Relaxed point defects in MgZnO2 (I41/amd)

Each is one defect in a periodic cell, named by the atoms that it adds and removes. Nearby atoms may have rearranged, and its site needn't be the most stable one. Unless it was free, the lattice is the bulk crystal's, which may come from another functional.

Zn in place of one O atom (Mg20O39Zn21, charge -2), loosely relaxed in r2SCAN:
80
Lattice="-8.4587 4.2294 0 -4.2294 -8.4587 0 4.2294 0 8.5071" pbc="T T T"
Zn -6.344 -6.373 0.02
Zn -10.589 -2.127 0.012
O -8.459 -2.116 0.025
O -4.241 -2.106 0.019
Zn -2.088 -2.084 0.027
Mg -8.481 -0.017 0.01
O -4.239 2.116 0.029
Zn -6.351 2.156 0.037
O -8.442 2.109 0.089
O -8.513 -4.188 2.031
O -4.28 -4.135 2.023
O -8.418 -0.079 2.047
O -4.183 -0.032 2.041
O -6.435 -6.13 2.145
Mg -4.281 -6.087 2.054
Zn -10.502 -4.221 2.057
Zn -6.387 -4.155 2.116
Zn -2.12 -4.218 2.142
Mg -8.482 -2.104 2.113
Mg -4.21 -2.115 2.116
Zn -6.315 -0.059 2.13
Zn -2.189 0.036 2.086
Mg -4.238 2.123 2.123
O -2.094 -6.175 2.154
O -2.125 -2.251 2.169
O -6.347 -2.111 2.167
Mg -8.414 1.881 2.194
O -6.281 1.927 2.171
Zn 0.007 0.04 2.343
Mg -2.166 -6.399 4.225
O -4.26 -6.228 4.153
O -4.244 -2.159 4.2
O -8.441 -2.103 4.203
Mg -2.105 -2.093 4.249
Mg -6.351 2.148 4.239
O -4.231 2.117 4.203
Mg -2.111 2.057 4.221
O -2.14 -4.252 4.324
Zn -8.429 -4.245 4.265
O -6.376 -4.204 4.299
Zn -4.22 -4.208 4.256
O 0.015 -2.392 4.288
Mg -6.335 -2.119 4.261
Zn -8.481 -0.107 4.295
O -6.287 -0.045 4.319
Zn -4.276 -0.004 4.288
O -10.382 -4.218 4.433
Zn -0.059 -0.143 4.544
O -2.339 -0.018 4.474
O -2.141 -6.336 6.337
Mg -6.325 -4.232 6.334
O -6.334 -2.106 6.325
O -6.334 2.097 6.345
O -2.116 2.118 6.337
Zn -4.242 -6.328 6.373
Zn -0.007 -6.348 6.369
O -0.002 -4.26 6.448
O -8.415 -4.229 6.447
O -4.212 -4.227 6.392
Mg -2.12 -4.243 6.367
Zn 0.009 -2.175 6.391
Zn -4.233 -2.109 6.372
O -2.125 -2.129 6.353
Mg -6.345 -0.004 6.393
Mg -2.185 0.008 6.434
Mg 2.15 0 6.376
Zn -4.229 2.109 6.364
O -4.273 0.005 6.507
O -0.044 0.002 6.471
O -6.25 -4.216 8.305
O 2.045 -0.011 8.327
Mg -8.425 -4.19 8.436
O -2.132 -4.203 8.432
O -0.01 -6.26 8.481
Mg -4.217 -4.223 8.459
Mg -0.005 -4.184 8.476
Zn -2.126 -2.114 8.48
O -6.356 0.019 8.45
O -2.118 -0.014 8.462
Mg -0.013 0 8.493

Zn in place of one O atom (Mg20O39Zn21, charge +3, atomic moments summing to 0.7 μB), loosely relaxed in r2SCAN:
80
Lattice="-8.4587 4.2294 0 -4.2294 -8.4587 0 4.2294 0 8.5071" pbc="T T T"
O -8.472 -2.153 0.005
O -6.395 0.016 0.01
O -2.075 0.005 0.013
O -8.488 2.128 0.033
O -4.203 -6.401 0.063
O -8.474 -6.319 0.065
O -4.24 -2.103 0.05
Mg -4.254 0.012 0.052
Zn -10.198 -4.044 1.719
Mg -8.617 1.78 1.993
O -2.142 -6.402 2.149
Mg -4.235 -6.211 2.114
Zn -2.162 -4.282 2.113
O -8.344 -4.238 2.053
Zn -6.295 -4.209 2.114
O -4.215 -4.206 2.077
Mg -8.39 -2.112 2.114
O -6.329 -2.118 2.15
Mg -4.238 -2.112 2.121
O -2.121 -2.07 2.141
O -8.492 -0.109 2.06
Zn -6.353 -0.047 2.119
O -4.276 0.038 2.1
Zn -2.194 0.001 2.127
Mg -4.205 2.125 2.12
O -6.294 -6.404 2.157
O -6.46 2.284 2.15
Zn 0.746 -0.511 2.949
O -0.013 -2.002 4.08
Mg -2.12 -6.359 4.247
Mg -6.398 -6.295 4.233
O -4.235 -6.327 4.177
Zn -8.473 -4.229 4.248
O -2.087 -4.221 4.244
O -8.477 -2.154 4.186
Mg -6.351 -2.127 4.231
O -4.231 -2.097 4.203
Mg -2.123 -2.097 4.237
O -6.395 0.02 4.238
O -4.257 2.131 4.189
O -6.338 -4.234 4.257
Zn -4.223 -4.198 4.256
Zn -8.476 -0.059 4.259
Zn -4.266 -0.001 4.252
O -2.167 0.02 4.291
O 2.042 -0.002 4.322
Mg -6.313 2.072 4.308
Zn -0.289 0.275 4.738
O -2.133 -6.352 6.339
Mg -6.341 -4.227 6.315
Mg -2.086 -4.223 6.342
Zn -8.476 -2.122 6.331
O -6.364 -2.109 6.298
Zn -4.23 -2.12 6.332
O -2.095 -2.095 6.328
O 2.076 -2.116 6.343
O -2.101 2.095 6.32
O -8.48 -4.248 6.356
O -4.206 -4.217 6.372
O 0 -4.228 6.383
Zn -0.014 -2.133 6.435
Mg -6.367 -0.001 6.354
O -4.266 0.003 6.405
Mg 2.103 -0.003 6.401
Zn -4.241 2.103 6.362
Zn -4.223 -6.254 6.498
Mg -2.217 -0.011 6.468
O -0.014 -0.007 6.567
Mg -8.462 -4.242 8.349
O -6.358 -4.245 8.356
Mg -4.112 -4.221 8.409
O -2.075 -4.244 8.442
Zn -6.354 -2.074 8.377
Zn -2.091 -6.349 8.504
Mg -0.002 -4.218 8.482
Zn -2.106 -2.123 8.506
Zn 2.071 -2.11 8.469
Mg -4.268 -0.069 8.463
O -6.358 -0.004 8.467
Zn -2.141 2.098 8.472

Zn in place of one O atom (Mg20O39Zn21, charge +1, atomic moments summing to 0.8 μB), loosely relaxed in r2SCAN:
80
Lattice="-8.4587 4.2294 0 -4.2294 -8.4587 0 4.2294 0 8.5071" pbc="T T T"
O -4.232 -6.349 0.045
O -8.458 -2.135 0.012
O -4.228 -2.103 0.037
Zn -6.345 2.118 0.001
O -4.23 2.122 0.043
O -8.453 2.12 0.052
Zn -2.267 0.018 2.02
O -2.129 -6.29 2.143
O -6.364 -6.235 2.145
Mg -4.246 -6.064 2.089
Zn -10.455 -4.245 2.088
O -8.479 -4.22 2.074
Zn -6.37 -4.183 2.119
Zn -2.11 -4.23 2.118
O -4.232 -4.143 2.069
Mg -8.462 -2.121 2.114
Mg -4.228 -2.123 2.122
O -8.453 -0.093 2.07
Zn -6.322 -0.054 2.125
O -4.22 -0.013 2.071
Mg -8.424 1.836 2.098
Mg -4.228 2.121 2.12
O -2.093 -2.175 2.15
O -6.344 -2.122 2.165
O -6.32 2.012 2.154
Zn -0.037 0.005 2.352
O -4.229 -6.385 4.154
Mg -2.126 -6.362 4.232
O -8.466 -2.136 4.206
O -4.221 -2.09 4.209
Mg -2.1 -2.093 4.236
O 0.006 -2.1 4.169
Mg -6.347 2.109 4.241
O -4.225 2.1 4.2
Mg -2.1 2.096 4.231
Zn -8.446 -4.242 4.262
O -6.322 -4.229 4.277
Zn -4.218 -4.193 4.266
O -2.112 -4.231 4.288
Mg -6.344 -2.116 4.251
Zn -8.464 -0.04 4.275
O -6.358 -0.01 4.288
Zn -4.229 -0.001 4.269
O -2.093 0 4.366
O 2.121 -0.011 4.365
Zn 0.012 -0.015 4.597
O -2.126 -6.343 6.334
Mg -6.326 -4.233 6.34
Zn -8.464 -2.108 6.349
O -6.351 -2.118 6.33
O -2.098 -2.116 6.336
O -6.357 2.105 6.337
Zn -4.229 2.092 6.348
O -2.104 2.112 6.335
Zn -4.231 -6.307 6.428
O -8.444 -4.24 6.37
O -4.221 -4.233 6.388
Mg -2.114 -4.229 6.365
O -0.002 -4.234 6.406
Zn -0.001 -2.152 6.431
Zn -4.225 -2.116 6.366
Mg -6.344 -0.009 6.371
O -4.237 0.001 6.417
Mg -2.151 -0.002 6.419
Mg 2.14 -0.005 6.393
O -0.011 0.004 6.503
Mg -8.443 -4.232 8.34
O -6.333 -4.233 8.401
O -2.11 -4.215 8.449
O -6.346 -0.003 8.448
O 2.109 0.004 8.404
Zn -2.114 -6.329 8.499
Mg -4.217 -4.223 8.474
Mg 0.002 -4.194 8.475
Zn -6.343 -2.124 8.496
Zn -2.119 -2.115 8.498
Zn 2.125 -2.117 8.504
Mg -4.24 -0.048 8.48
O -2.132 -0.01 8.474
Mg -0.028 0.002 8.499

Zn in place of one O atom (Mg20O39Zn21, charge -1, atomic moments summing to 0.7 μB), loosely relaxed in r2SCAN:
80
Lattice="-8.4587 4.2294 0 -4.2294 -8.4587 0 4.2294 0 8.5071" pbc="T T T"
Zn -6.344 -6.364 0.019
O -4.241 -6.293 0.003
Zn -10.589 -2.126 0.008
O -8.461 -2.121 0.027
O -4.236 -2.106 0.029
Zn -2.095 -2.093 0.028
Mg -8.479 -0.028 0.004
Zn -6.346 2.142 0.025
O -4.235 2.115 0.032
O -8.445 2.113 0.078
Zn -10.484 -4.25 2.029
O -8.514 -4.197 2.047
O -4.274 -4.133 2.049
O -6.419 -6.148 2.15
Mg -4.286 -6.074 2.078
Zn -6.388 -4.158 2.123
Zn -2.121 -4.224 2.137
Mg -8.486 -2.108 2.119
Mg -4.211 -2.115 2.124
O -8.428 -0.086 2.065
Zn -6.313 -0.065 2.134
O -4.178 -0.03 2.064
Zn -2.2 0.023 2.107
Mg -4.232 2.113 2.125
O -2.117 -6.195 2.153
O -2.115 -2.246 2.171
O -6.349 -2.112 2.171
Mg -8.412 1.861 2.162
O -6.28 1.921 2.169
Zn 0.024 0.025 2.288
Mg -2.152 -6.387 4.23
O -4.252 -6.292 4.169
O -8.459 -2.113 4.206
O -4.238 -2.132 4.21
Mg -6.349 2.132 4.245
O -4.231 2.114 4.209
Mg -2.117 2.08 4.233
Zn -0.012 -4.289 4.288
Zn -8.466 -4.24 4.259
O -6.362 -4.21 4.292
Zn -4.221 -4.208 4.261
O -2.127 -4.244 4.321
O 0.007 -2.262 4.259
Mg -6.343 -2.116 4.261
Mg -2.111 -2.102 4.256
O -6.315 -0.033 4.319
Zn -4.251 -0.005 4.293
O -6.254 4.227 4.427
Zn -0.058 -0.067 4.527
O -2.255 -0.015 4.468
O -2.134 -6.335 6.344
Mg -6.326 -4.23 6.326
O -6.346 -2.107 6.326
O -2.114 2.117 6.343
Zn -4.236 -6.321 6.396
Zn -0.01 -6.34 6.361
O -8.431 -4.232 6.399
O -4.212 -4.227 6.384
Mg -2.118 -4.239 6.37
O -0.003 -4.247 6.431
Zn 0.003 -2.158 6.41
Zn -4.235 -2.111 6.376
O -2.118 -2.128 6.358
Mg -6.346 -0.004 6.391
Mg -2.172 0.003 6.441
Mg 2.134 -0.004 6.385
O -6.343 2.095 6.351
Zn -4.232 2.099 6.365
O -4.263 0.002 6.481
O -0.033 -0.001 6.467
O -6.266 -4.218 8.304
Mg -8.428 -4.208 8.373
O -2.126 -4.207 8.439
O -6.355 0.01 8.45
O 2.07 -0.007 8.35
Mg -4.216 -4.221 8.458
Mg -0.004 -4.189 8.479
Zn -2.124 -2.115 8.489
O -2.118 -0.017 8.469
Mg -0.008 -0.002 8.501

One O vacancy (Mg40O79Zn40, charge +2), relaxed in r2SCAN:
159
Lattice="8.4587 4.2294 -8.5071 4.2294 -8.4587 -8.5071 -4.2294 8.4587 -8.5071" pbc="T T T"
O 8.46 2.174 -21.351
Mg 6.351 2.123 -21.263
O 6.384 4.229 -21.251
Mg 6.351 6.336 -21.262
O 10.555 0.011 -21.241
O 6.357 2.12 -19.182
O 6.352 6.338 -19.18
Mg 6.345 0.002 -19.14
O 8.466 0.002 -19.106
Zn 4.232 2.113 -19.137
Zn 8.46 2.098 -19.1
O 4.23 4.221 -19.104
Mg 6.332 4.227 -19.113
Zn 4.23 6.342 -19.136
Mg 6.342 8.457 -19.138
O 6.354 -0.004 -17.054
O 8.472 -2.124 -16.971
Zn 10.577 -2.114 -17.021
O 2.065 -0.001 -17.005
Mg 4.249 0 -17.019
Mg 8.464 -0.007 -17.011
Zn 2.111 2.113 -17.022
O 4.218 2.104 -16.969
Zn 6.347 2.11 -17.004
O 8.468 2.108 -16.967
O 2.101 4.214 -17.041
Mg 4.224 4.219 -17.011
O 6.337 4.22 -17.041
O 4.225 6.332 -16.979
Zn 6.339 6.335 -17.004
Mg 4.231 8.436 -17.022
O 6.333 8.468 -17.039
O 4.23 10.639 -16.901
O 8.426 -4.227 -14.926
Zn 10.432 -4.228 -14.871
Mg 4.246 -2.118 -14.886
Mg 8.442 -2.112 -14.886
Zn 2.256 -0.002 -14.87
O 4.261 -0.003 -14.926
Zn 6.362 -0.001 -14.885
O 8.484 -0.017 -14.924
Mg 4.248 2.114 -14.886
Mg 8.463 2.116 -14.886
Mg -0.002 2.3 -14.871
O 4.206 4.206 -14.923
Zn 6.344 4.222 -14.885
O -0.001 4.276 -14.924
Zn 2.126 4.25 -14.887
Mg 4.227 6.323 -14.885
Zn 2.103 8.437 -14.887
O 4.229 8.412 -14.924
Zn 6.355 8.428 -14.887
Mg 4.231 10.387 -14.871
O 10.628 -2.192 -14.844
O 6.344 -2.115 -14.846
O 2.059 -2.038 -14.844
O 2.056 2.034 -14.844
O 6.35 2.106 -14.848
O 2.114 6.344 -14.847
O 6.336 6.33 -14.848
O 2.173 10.653 -14.845
Zn 4.224 -4.223 -12.76
Mg 2.108 -2.108 -12.755
O 4.216 -2.102 -12.8
Mg 6.344 -2.115 -12.756
O 8.471 -2.128 -12.8
Zn 8.464 -0.007 -12.76
O -0.001 2.055 -12.844
Mg 2.108 2.105 -12.755
O 4.22 2.098 -12.802
Mg 6.349 2.111 -12.764
O 8.467 2.104 -12.806
Zn 4.226 4.219 -12.758
Mg 2.114 6.344 -12.759
O 4.225 6.328 -12.791
Mg 6.338 6.335 -12.765
O 0.004 6.36 -12.791
Zn 0.003 8.468 -12.758
O 6.331 -4.227 -12.716
Zn 8.43 -4.23 -12.732
O 2.074 -0.001 -12.745
Zn 4.257 0 -12.732
O 6.357 -0.004 -12.716
O -2.097 4.217 -12.734
O 2.096 4.212 -12.733
O 6.334 4.221 -12.73
Zn -0.001 4.257 -12.729
Zn 4.23 8.43 -12.729
O 2.132 8.475 -12.733
Zn 0 -0.001 -12.584
O 6.33 -6.35 -10.667
Zn 4.226 -6.329 -10.676
O 2.106 -2.109 -10.673
O 6.344 -2.115 -10.667
O 2.101 2.109 -10.675
O 6.357 2.12 -10.667
Zn 8.461 2.099 -10.676
Mg 6.33 4.226 -10.659
O 2.114 6.344 -10.674
O 6.353 6.337 -10.669
O -2.124 6.35 -10.669
Mg -2.102 8.461 -10.659
Mg 2.117 -4.228 -10.631
O 4.223 -4.238 -10.585
Mg 6.338 -4.229 -10.63
Zn 4.228 -2.113 -10.629
O 0 0 -10.557
Mg 2.126 0.002 -10.606
O 4.228 0.008 -10.597
Mg 6.349 -0.001 -10.63
O 8.465 0.008 -10.585
Zn -0.002 2.131 -10.593
Zn 4.227 2.116 -10.63
O -0.007 4.227 -10.599
Mg 2.113 4.227 -10.632
O 4.234 4.222 -10.587
Zn 4.227 6.337 -10.63
Zn 0.002 6.35 -10.63
O -0.005 8.466 -10.587
O 2.126 -4.239 -8.533
Mg 4.227 -4.207 -8.514
Zn 2.119 -2.106 -8.497
O 4.233 -2.103 -8.472
Zn 6.344 -2.115 -8.507
Mg 0 0 -8.487
O 2.122 0.009 -8.533
Mg 4.234 0.009 -8.504
O 6.357 0.014 -8.534
O -0.01 2.121 -8.46
Zn 2.111 2.118 -8.497
O 4.24 2.125 -8.462
Zn 6.347 2.115 -8.514
Mg -0.005 4.236 -8.504
O 2.105 4.232 -8.547
Mg 4.209 4.228 -8.512
O 6.393 4.229 -8.498
Zn -2.119 6.343 -8.514
Zn 2.115 6.344 -8.507
O -0.014 6.353 -8.464
O 4.228 -6.41 -8.394
Zn 2.104 -4.2 -6.38
Mg 4.231 -2.094 -6.378
O -0.001 0 -6.414
Zn 2.114 0.007 -6.378
O 4.252 0.023 -6.416
Mg -0.005 2.113 -6.379
Mg 4.21 2.115 -6.379
O -0.026 4.246 -6.417
Zn 2.096 4.23 -6.377
O 2.122 -2.102 -6.341
O 2.108 2.122 -6.341
Mg 2.12 -2.106 -4.258
Zn 0 0 -4.283
O -0.009 2.125 -4.299
Mg 2.109 2.118 -4.257
O 4.238 2.13 -4.294
O 2.124 0.008 -4.223
O 0 0 -2.147
Mg 0 0 -0.179

One Zn vacancy (Mg40O80Zn39, charge -2), relaxed in r2SCAN:
159
Lattice="8.4587 4.2294 -8.5071 4.2294 -8.4587 -8.5071 -4.2294 8.4587 -8.5071" pbc="T T T"
O 8.461 1.985 -21.307
Mg 6.397 2.164 -21.267
Mg 6.393 6.292 -21.268
O 6.215 4.228 -21.228
Zn 8.462 2.205 -19.256
O 6.341 2.114 -19.182
Mg 6.398 4.228 -19.187
Zn 4.237 6.331 -19.154
O 6.341 6.343 -19.183
Mg 6.355 0.009 -19.146
O 8.461 -0.009 -19.087
Mg 10.565 0.009 -19.145
Zn 4.236 2.123 -19.149
O 4.217 4.227 -19.079
O 2.121 -0.001 -17.072
O 6.343 0 -17.059
O 8.46 -2.112 -16.969
Zn 10.582 -2.129 -16.994
Mg 4.217 0.003 -17.006
Mg 8.462 0.014 -17.023
Zn 2.109 2.098 -16.994
O 4.231 2.115 -16.972
Zn 6.359 2.123 -17.034
O 8.458 2.109 -16.956
O 2.114 4.228 -17.05
Mg 4.232 4.226 -17.017
O 6.332 4.23 -17.042
O 4.232 6.343 -16.979
Zn 6.362 6.338 -17.034
Mg 4.233 8.461 -17.011
O 4.23 10.561 -16.986
O 0.001 0 -15.042
O 8.451 -4.23 -14.941
Mg 4.222 -2.104 -14.882
O 6.345 -2.114 -14.85
Mg 8.468 -2.125 -14.882
O 4.239 0.002 -14.941
Zn 6.338 0.001 -14.897
O 8.453 -0.003 -14.932
Mg 4.222 2.106 -14.883
Mg 8.457 2.109 -14.888
O -0.002 4.242 -14.95
Zn 2.102 4.222 -14.875
O 4.225 4.233 -14.932
Zn 6.337 4.229 -14.894
Mg 4.232 6.345 -14.895
O 4.233 8.446 -14.95
Zn 2.129 8.466 -14.875
Zn 6.337 8.465 -14.88
Zn 10.665 -4.232 -14.773
O 2.116 -2.117 -14.846
O 10.574 -2.111 -14.846
Zn 2.026 0.003 -14.773
Mg -0.001 2.062 -14.841
O 2.114 2.119 -14.846
O 6.343 2.118 -14.846
O 2.115 6.344 -14.85
O 6.348 6.344 -14.847
O 2.117 10.57 -14.846
Mg 4.232 10.627 -14.841
Zn 4.227 -4.219 -12.761
Zn 8.453 -4.232 -12.761
Mg 2.067 -2.062 -12.761
O 4.248 -2.136 -12.801
Mg 6.345 -2.114 -12.762
O 8.442 -2.092 -12.801
Zn 4.236 0.004 -12.761
Zn 8.463 -0.01 -12.761
Mg 2.063 2.067 -12.76
O 4.242 2.144 -12.8
Mg 6.339 2.12 -12.761
O 8.45 2.116 -12.8
O -0.001 2.245 -12.8
Zn -0.003 4.236 -12.76
Zn 4.22 4.227 -12.76
O -0.005 6.333 -12.804
Mg 2.115 6.344 -12.759
Mg 6.35 6.35 -12.76
O 4.236 6.356 -12.804
Zn 0.011 8.462 -12.76
Zn 4.233 8.453 -12.759
O 2.144 -4.241 -12.722
O 6.356 -4.235 -12.717
O 2.246 0.002 -12.721
O 6.333 0.006 -12.717
O 10.545 0.012 -12.722
O 2.138 4.247 -12.72
O 6.346 4.239 -12.721
O 2.093 8.442 -12.72
O 6.344 -6.347 -10.675
O 2.119 -2.113 -10.676
O 6.345 -2.114 -10.672
Mg 2.062 0.002 -10.68
Zn -0.002 2.025 -10.748
O 2.118 2.116 -10.675
O 6.345 2.118 -10.675
O -2.117 6.342 -10.675
O 2.115 6.345 -10.671
O 6.347 6.346 -10.675
Zn 4.229 -6.337 -10.627
O 4.233 -4.225 -10.589
Mg 6.346 -4.231 -10.626
Zn 4.222 -2.101 -10.647
O 4.243 0.003 -10.572
Mg 6.344 0.002 -10.626
O 8.456 -0.004 -10.589
Zn 4.224 2.108 -10.642
Zn 8.46 2.108 -10.627
Mg -2.105 4.221 -10.638
O -0.001 4.239 -10.58
Mg 2.105 4.221 -10.639
O 4.227 4.236 -10.589
Mg 6.338 4.232 -10.633
Zn 0 6.338 -10.624
Zn 4.231 6.351 -10.624
Mg -2.108 8.457 -10.633
O 0.004 8.453 -10.589
O 0 0 -10.48
O 2.118 4.23 -8.552
O 6.339 4.231 -8.565
O 4.23 -6.331 -8.479
O 2.115 -4.23 -8.549
Mg 4.227 -4.231 -8.504
Zn 2.098 -2.108 -8.527
O 4.228 -2.113 -8.472
Zn 6.345 -2.115 -8.507
Mg 0.001 0 -8.492
O 2.128 0.001 -8.535
Mg 4.228 0.004 -8.51
O 6.346 0.002 -8.543
Zn 2.101 2.108 -8.527
O 4.23 2.116 -8.465
Zn 6.351 2.132 -8.487
O -2.113 4.23 -8.549
Mg -0.002 4.216 -8.515
Mg 4.244 4.227 -8.499
O 0.001 6.342 -8.462
Zn 2.115 6.345 -8.507
Zn -2.122 6.359 -8.487
O 0.002 2.121 -8.449
Zn 2.123 -4.235 -6.372
Mg 4.228 -2.115 -6.388
O 0.001 0 -6.412
Zn 2.122 0.001 -6.387
O 4.235 -0.003 -6.425
Mg 0.003 2.121 -6.381
Mg 4.239 2.125 -6.376
O 0.007 4.233 -6.425
Zn 2.122 4.229 -6.39
O 2.113 -2.114 -6.339
O 2.117 2.112 -6.339
Mg 2.11 -2.12 -4.253
Zn 0.001 0 -4.253
O 0.01 2.114 -4.293
Mg 2.121 2.11 -4.254
O 4.219 2.087 -4.292
O 2.114 -0.009 -4.214
O 0.001 0 -2.095
Mg 0.001 0 -0.015

One Mg vacancy (Mg39O80Zn40, charge -2), relaxed in r2SCAN:
159
Lattice="8.4587 4.2294 -8.5071 4.2294 -8.4587 -8.5071 -4.2294 8.4587 -8.5071" pbc="T T T"
Mg 6.349 2.127 -21.276
O 8.458 2.087 -21.297
Mg 6.35 6.336 -21.277
O 6.327 4.231 -21.211
O 6.348 2.115 -19.182
Zn 4.228 6.34 -19.152
O 6.346 6.342 -19.182
Mg 6.351 -0.001 -19.149
O 8.459 -0.005 -19.1
Zn 4.221 2.11 -19.129
Zn 8.46 2.107 -19.149
O 4.225 4.231 -19.098
Mg 6.337 4.228 -19.144
Mg 6.337 8.467 -19.135
O 2.268 0.001 -17.052
O 6.355 0.006 -17.059
O 10.56 0.017 -17.053
O 2.123 4.248 -17.053
O 6.348 4.236 -17.055
Zn 10.654 -2.195 -17.014
O 8.44 -2.107 -16.976
Mg 4.265 0.002 -17.015
Mg 8.469 -0.013 -17.015
Zn 2.034 2.034 -17.015
O 4.247 2.128 -16.976
Zn 6.343 2.118 -17.014
O 8.452 2.119 -16.974
Mg 4.217 4.219 -17.014
O 4.235 6.333 -16.97
Zn 6.347 6.345 -17.015
Mg 4.231 8.423 -17.014
O 4.23 10.42 -16.977
Zn 10.65 -4.231 -14.992
Zn 2.037 0.002 -14.991
O 8.44 -4.231 -14.919
Mg 4.219 -2.106 -14.895
Mg 8.469 -2.123 -14.895
O 4.248 0.002 -14.919
Zn 6.347 -0.001 -14.877
O 8.457 -0.004 -14.931
Mg -0.001 2.065 -14.935
Mg 4.22 2.108 -14.893
Mg 8.46 2.108 -14.885
O -0.003 4.25 -14.915
Zn 2.104 4.22 -14.904
O 4.224 4.228 -14.929
Zn 6.337 4.228 -14.88
Mg 4.228 6.336 -14.88
O 4.232 8.438 -14.915
Zn 2.125 8.469 -14.904
Zn 6.339 8.467 -14.9
Mg 4.23 10.623 -14.935
O 2.113 -2.116 -14.849
O 6.344 -2.115 -14.842
O 10.575 -2.113 -14.849
O 0 0 -14.761
O 2.113 2.115 -14.849
O 6.346 2.117 -14.847
O 2.114 6.344 -14.842
O 6.345 6.34 -14.847
O 2.116 10.573 -14.85
Zn 8.474 -4.232 -12.783
Mg 2.108 -2.107 -12.77
O 4.229 -2.121 -12.807
Mg 6.344 -2.115 -12.761
O 8.459 -2.108 -12.807
Zn 4.213 0.002 -12.783
O 0 2.142 -12.79
Mg 2.109 2.102 -12.769
O 4.228 2.114 -12.801
Mg 6.352 2.121 -12.752
O 8.457 2.098 -12.817
Zn -0.003 4.229 -12.773
O -0.001 6.342 -12.796
Mg 2.115 6.344 -12.761
O 4.23 6.346 -12.796
Mg 6.356 6.338 -12.753
Zn 4.233 8.459 -12.773
O 2.115 -4.231 -12.72
Zn 4.227 -4.245 -12.739
O 6.351 -4.23 -12.715
Zn 0 0 -12.747
O 2.132 -0.002 -12.705
O 6.338 0 -12.715
Zn 8.461 0.016 -12.739
O -2.116 4.231 -12.72
O 2.116 4.228 -12.725
Zn 4.229 4.226 -12.748
O 6.316 4.229 -12.732
Zn 0 8.462 -12.748
O 2.112 8.459 -12.725
O 6.346 -6.345 -10.673
O 2.112 -2.113 -10.675
O 6.344 -2.115 -10.68
O 2.11 2.114 -10.675
O 6.343 2.116 -10.672
O -2.114 6.345 -10.672
O 2.114 6.344 -10.679
O 6.343 6.343 -10.672
Mg 2.121 -4.238 -10.628
O 4.227 -4.21 -10.603
Mg 6.335 -4.239 -10.627
Zn 4.23 -2.111 -10.645
O 0 0 -10.594
Mg 2.122 0.001 -10.637
O 4.233 -0.002 -10.591
Mg 6.352 0.01 -10.627
O 8.46 -0.019 -10.603
Zn -0.002 2.122 -10.642
Zn 4.237 2.12 -10.623
O -0.001 4.234 -10.593
Mg 2.107 4.23 -10.642
O 4.208 4.227 -10.607
Mg 6.394 4.229 -10.587
Zn 4.239 6.334 -10.618
Zn -0.01 6.354 -10.618
Mg -2.165 8.459 -10.586
O 0.02 8.461 -10.607
Zn 4.227 -6.421 -10.531
Zn 8.461 2.192 -10.532
O 2.104 4.223 -8.552
O 4.228 -6.19 -8.469
Mg 4.227 -4.194 -8.507
Zn 2.111 -2.116 -8.508
O 4.223 -2.104 -8.463
Zn 6.344 -2.115 -8.509
Mg 0 0 -8.507
O 2.11 -0.007 -8.548
Mg 4.242 0.01 -8.507
O 6.336 -0.019 -8.546
O 0.007 2.11 -8.467
Zn 2.116 2.111 -8.507
O 4.212 2.101 -8.469
Zn 6.425 2.195 -8.509
O -2.101 4.212 -8.546
Mg -0.011 4.242 -8.508
Mg 4.193 4.227 -8.508
O 6.19 4.228 -8.545
O 0.019 6.336 -8.469
Zn 2.114 6.344 -8.505
Zn -2.195 6.425 -8.507
Zn 2.12 -4.238 -6.393
Mg 4.23 -2.107 -6.373
O 0 0 -6.42
Zn 2.122 0.002 -6.372
O 4.234 0.001 -6.422
Mg -0.001 2.122 -6.378
Mg 4.238 2.122 -6.386
O 0.002 4.233 -6.424
Zn 2.111 4.23 -6.37
O 2.114 -2.111 -6.34
O 2.112 2.113 -6.339
Zn 0 0 -4.267
O 0.002 2.132 -4.31
O 4.231 2.116 -4.294
Mg 2.103 -2.109 -4.246
O 2.142 0 -4.225
Mg 2.107 2.108 -4.245
O 0 0 -2.253
